Relaxed structures: Al0.375Ga0.625As/In0.0625Al0.9375As0.9375P0.0625 on GaAs(001)

Each layer is strained to the substrate's lattice, and an alloy is one quasirandom cell.

A superlattice of the two layers (Al31As46Ga15In2P2), relaxed in r2SCAN:
96
Lattice="7.9917 0 0 0 7.9917 0 0 0 34.0946" pbc="T T T"
Al 0 0.042 0.659
Ga 3.996 0.001 0.71
Ga 0 3.958 0.673
Ga 3.996 3.995 0.749
As 1.984 0.011 2.104
As 6.008 0.011 2.104
As 1.98 3.983 2.124
As 6.012 3.983 2.124
Al 1.996 1.992 3.541
Al 5.996 1.992 3.541
Ga 1.986 5.996 3.515
Ga 6.006 5.996 3.515
As 3.996 1.995 4.948
As 3.996 5.997 4.928
As 0 1.994 4.954
As 0 5.996 4.951
Al 0 3.996 6.359
Ga 3.996 4.002 6.358
Al 0 7.991 6.365
Al 3.996 7.989 6.362
As 1.996 3.998 7.775
As 5.995 3.998 7.775
As 1.997 7.988 7.771
As 5.995 7.988 7.771
Ga 1.997 1.996 9.19
Ga 5.995 1.996 9.19
Ga 1.996 5.995 9.192
Ga 5.995 5.995 9.192
As 0 1.992 10.615
As 3.996 1.988 10.598
As 0 5.996 10.612
As 3.996 6.004 10.597
Ga 0 3.998 12.025
Ga 3.996 3.999 11.985
Al 0 7.985 12.038
Ga 3.996 7.989 12.029
As 2.023 3.991 13.416
As 5.969 3.991 13.416
As 2.001 -0.001 13.454
As 5.99 -0.001 13.454
Ga 2.027 5.974 14.85
Ga 5.965 5.974 14.85
Al 2.022 2.012 14.852
Al 5.969 2.012 14.852
As 0 2.1 16.204
As 0 5.897 16.209
As 3.996 1.999 16.308
As 3.996 5.992 16.328
In 0 0.001 17.717
Al 3.996 0.012 17.746
Al 0 3.995 17.723
Al 3.996 3.984 17.748
As 2.084 0.012 19.25
As 5.908 0.012 19.25
As 1.987 3.988 19.164
As 6.005 3.988 19.164
Al 1.965 2.016 20.637
Al 6.026 2.016 20.637
Al 2.007 5.979 20.598
Al 5.985 5.979 20.598
P 0 2.001 22.005
As 3.996 2.01 22.017
As 0 5.994 22.004
As 3.996 5.984 22.019
Al 0 0.043 23.387
Al 3.996 0.004 23.423
Al 0 3.956 23.387
Al 3.996 3.995 23.423
As 1.99 0.007 24.832
As 6.001 0.007 24.832
As 2 3.991 24.813
As 5.991 3.991 24.813
Al 2.015 2.01 26.245
Al 5.977 2.01 26.245
Al 2.009 5.983 26.237
Al 5.983 5.983 26.237
As 0 2.092 27.61
As 0 5.899 27.609
As 3.996 1.996 27.694
As 3.996 5.997 27.695
Al 3.996 0.008 29.133
Al 0 3.996 29.118
Al 3.996 3.989 29.124
In 0 7.99 29.128
As 1.993 3.986 30.548
As 5.998 3.986 30.548
As 2.093 0.009 30.65
As 5.899 0.009 30.65
Al 1.969 2.021 32.028
Al 6.023 2.021 32.028
Al 2.012 5.969 31.989
Al 5.98 5.969 31.989
P 0 2.002 33.381
As 3.996 2.021 33.412
As 0 5.992 33.379
As 3.996 5.97 33.415
